Relaxed crystal structures

Ag4SiO4 (P42/n), relaxed in PBE:
{"group": "P4_2/n", "origin": 2, "cell": {"a": 7.465, "c": 4.908}, "sites": [["Ag", "8g", 0.0721, 0.636, 0.2025], ["Si", "2a", 0.25, 0.25, 0.25], ["O", "8g", 0.077, 0.1902, 0.0592]]}

Ag2SrO2 (I41/amd), relaxed in PBE:
{"group": "I4_1/amd", "origin": 2, "cell": {"a": 5.755, "c": 10.532}, "sites": [["Sr", "4a", 0, 0.75, 0.125], ["Ag", "8d", 0, 0, 0.5], ["O", "8e", 0, 0.25, 0.6451]]}
